Relaxed structures from a DFT study of B on Si's site in Si3N4 (P63/m)

They can include metastable forms and reference structures, such as a clean host or a free molecule. Learned potentials proposed many of the starting structures, and made any amorphous part.

A periodic cell (BN96Si71, charge -1), relaxed in r2SCAN:
168
Lattice="0 -13.173 0 11.4081 -6.5865 0 -3.8027 6.5865 11.6245" pbc="T T T"
N 8.673 -15.346 0.723
Si 5.397 -14.684 0.721
Si 10.119 -14.334 0.724
N 5.199 -12.957 0.724
N 1.367 -11.238 0.728
N 8.982 -11.202 0.726
Si 7.396 -10.499 0.725
Si -0.166 -10.433 0.729
N 4.822 -8.757 0.727
N 7.608 -8.781 0.728
N 0.113 -8.737 0.727
B 1.578 -8.087 0.727
Si 9.202 -8.108 0.732
Si 6.219 -7.745 0.727
N 1.405 -6.476 0.727
N 9.031 -6.38 0.73
N 5.191 -4.608 0.727
Si 3.595 -3.921 0.726
N 1.021 -2.177 0.731
N 3.808 -2.199 0.726
Si 2.425 -1.155 0.729
Si 3.94 -9.216 2.147
N 2.367 -8.522 2.077
Si 1.386 -5.489 2.143
N 10.399 -17.56 2.172
Si 7.838 -15.837 2.168
N 6.244 -15.133 2.171
N 2.401 -13.381 2.185
N 10.003 -13.378 2.181
Si 5.169 -11.999 2.177
Si 2.208 -11.65 2.177
Si 9.825 -11.658 2.177
N 3.791 -10.958 2.181
N 6.588 -11.001 2.178
N 10.036 -8.565 2.189
N 6.204 -6.788 2.177
Si 9.009 -5.42 2.178
Si 6.027 -5.063 2.177
N 0.012 -4.406 2.171
N 2.783 -4.428 2.172
N 7.618 -4.385 2.178
Si 0.216 -2.692 2.184
N 8.622 -15.343 3.636
Si 5.397 -14.69 3.624
Si 10.029 -14.326 3.63
N 5.205 -12.964 3.629
N 1.368 -11.212 3.636
N 8.982 -11.2 3.631
Si -0.211 -10.492 3.632
Si 7.395 -10.499 3.629
N -0.009 -8.782 3.64
N 7.597 -8.78 3.634
N 4.789 -8.746 3.61
Si 1.585 -8.109 3.557
Si 9.194 -8.106 3.641
Si 6.205 -7.745 3.623
N 1.401 -6.384 3.627
N 9.026 -6.377 3.633
N 5.182 -4.614 3.629
Si 3.589 -3.921 3.621
N 1.018 -2.179 3.641
N 3.806 -2.201 3.627
Si 2.423 -1.159 3.635
N 2.411 -8.56 5.05
Si 5.179 -12.016 5.084
Si 2.207 -11.655 5.085
N 3.799 -10.977 5.086
N 6.585 -10.999 5.084
Si 3.995 -9.255 5.065
N -1.415 -6.791 5.088
N 6.191 -6.794 5.08
Si 1.378 -5.436 5.07
Si 8.989 -5.434 5.091
Si -1.593 -5.067 5.086
Si 6.013 -5.069 5.082
N -0.002 -4.39 5.087
N 2.784 -4.414 5.08
N 7.605 -4.393 5.087
Si 0.204 -2.674 5.095
Si 7.814 -2.674 5.083
N -1.382 -1.97 5.102
N 6.228 -1.967 5.083
N 2.392 -0.21 5.091
N -1.02 2.175 5.09
N 8.619 -15.348 6.54
N 5.21 -12.967 6.54
N 1.372 -11.207 6.542
N 8.977 -11.204 6.54
Si -0.213 -10.5 6.543
Si 7.392 -10.499 6.54
N -0.005 -8.784 6.54
N 4.81 -8.761 6.524
N 7.598 -8.783 6.539
Si 1.588 -8.107 6.512
Si -1.384 -7.742 6.538
Si 6.215 -7.743 6.533
N 1.407 -6.381 6.53
N 9.012 -6.382 6.547
N 5.177 -4.615 6.536
Si 3.59 -3.915 6.534
N 3.798 -2.197 6.538
Si 5.39 -1.519 6.538
Si 2.414 -1.158 6.546
Si 9.192 -8.108 6.567
N 1.008 -2.174 6.553
Si 5.185 -12.017 7.996
N 3.801 -10.978 7.992
N 6.585 -10.997 7.993
Si 4.008 -9.259 7.983
N 2.423 -8.554 7.977
N -1.411 -6.795 7.993
N 6.188 -6.791 7.985
Si 1.377 -5.432 7.986
Si -1.595 -5.068 7.996
Si 6.012 -5.068 7.991
N -0.003 -4.391 7.991
N 2.783 -4.412 7.989
N 7.603 -4.391 7.993
Si 0.193 -2.669 8.013
Si 7.813 -2.676 7.995
N -1.392 -1.974 8.029
N 6.226 -1.969 7.994
N 2.391 -0.208 7.998
Si -2.423 1.149 8.007
Si 2.21 1.517 7.995
N -1.019 2.172 7.998
N 0.003 -8.788 9.449
N 4.817 -8.756 9.433
N 7.595 -8.782 9.438
Si 1.595 -8.104 9.44
Si -1.379 -7.745 9.448
Si 6.225 -7.74 9.443
N 1.403 -6.377 9.442
N -2.435 -4.624 9.445
N 5.18 -4.614 9.445
Si 3.592 -3.913 9.445
N 3.795 -2.194 9.445
N 1.379 1.971 9.449
N -2.783 4.407 9.447
Si 7.394 -10.492 9.451
N 0.987 -2.16 9.467
Si -2.218 -1.522 9.522
Si 5.391 -1.519 9.451
Si 2.403 -1.159 9.456
N -2.401 0.202 9.45
N 5.223 0.21 9.453
Si -0.214 2.666 9.456
Si 5.206 -12.006 10.908
N 3.816 -10.971 10.9
N 6.597 -10.974 10.91
Si 4.035 -9.25 10.902
N 2.441 -8.546 10.896
N -1.402 -6.794 10.897
N 6.2 -6.792 10.892
Si 1.367 -5.414 10.895
Si -1.595 -5.063 10.904
Si 6.022 -5.072 10.9
N -0.011 -4.371 10.896
N 2.786 -4.414 10.896
N 7.618 -4.406 10.909
Si 7.822 -2.692 10.903
Si 0.137 -2.63 10.931
N 6.234 -1.979 10.9
N 2.401 -0.201 10.901
Si -2.416 1.097 10.935
Si 2.224 1.524 10.9
N -1.019 2.158 10.906
N -1.436 -1.936 11.001
